Ta3In2Se6 (R32)

The starting structure is a guess, made by putting other elements into another crystal's structure, and relaxing or resizing it with learned potentials.

Structure relaxed by PBEsol in a DFT program. Relaxed separately: the hybrid HSE06, the machine-learned potential PET-MAD-S 1.6 and r2SCAN.

Computing times, on virtual CPUs of a shared Intel Xeon server
Method | k-points | One run
PBEsol | 6×6×6 | 2.8 min on 1 CPU
r2SCAN | 6×6×6 | 2.8 min on 1 CPU
HSE06 | 6×6×6 | 2.6 min on 16 CPUs
PET-MAD-S 1.6 | n/a | under 1 s on 1 CPU
One run is the wall time to compute the 11-atom cell from scratch, at fixed geometry with those k-points, plus any analysis of its bands, orbitals and charges, which differs between methods.

HSE06 tends to make a metal's bands too wide and its moments too large, so a GGA is often nearer to measurement. The density of states is a broadened average over interpolated bands, and can be 20% or more from the value at the Fermi level itself. A review of the runs doubts the volume per atom and density of states from HSE06, as this method may have relaxed the cell to another structure than the given one.

{"space_group": "R32 (No. 155, hexagonal axes)", "abc_angstrom": [5.955, 5.955, 24.612], "angles": [90, 90, 120], "sites": [["Se", "18f", 0.0024, 0.3355, 0.0674], ["In", "6c", 0, 0, 0.1664], ["Ta", "3a", 0, 0, 0], ["Ta", "6c", 0, 0, 0.333]]}

Formation energy (eV/atom): PBEsol gives −0.729, HSE06 gives −0.820, PET-MAD-S 1.6 gives −0.805, r2SCAN gives −0.795
Volume per atom (Å³): PBEsol gives 22.90, HSE06 gives 24.48, PET-MAD-S 1.6 gives 24.17, r2SCAN gives 23.88
Bulk modulus (GPa): PET-MAD-S 1.6 gives 40
Density of states within 0.4 eV of E_F (states/eV per atom): PBEsol gives 0.33, HSE06 gives 0.25, r2SCAN gives 0.31

It has no band gap in PBEsol, and the states at the Fermi level are mainly Ta d. It has none in HSE06 either.

At 0 K, PET-MAD-S 1.6 finds no imaginary vibration in a supercell of 44 atoms.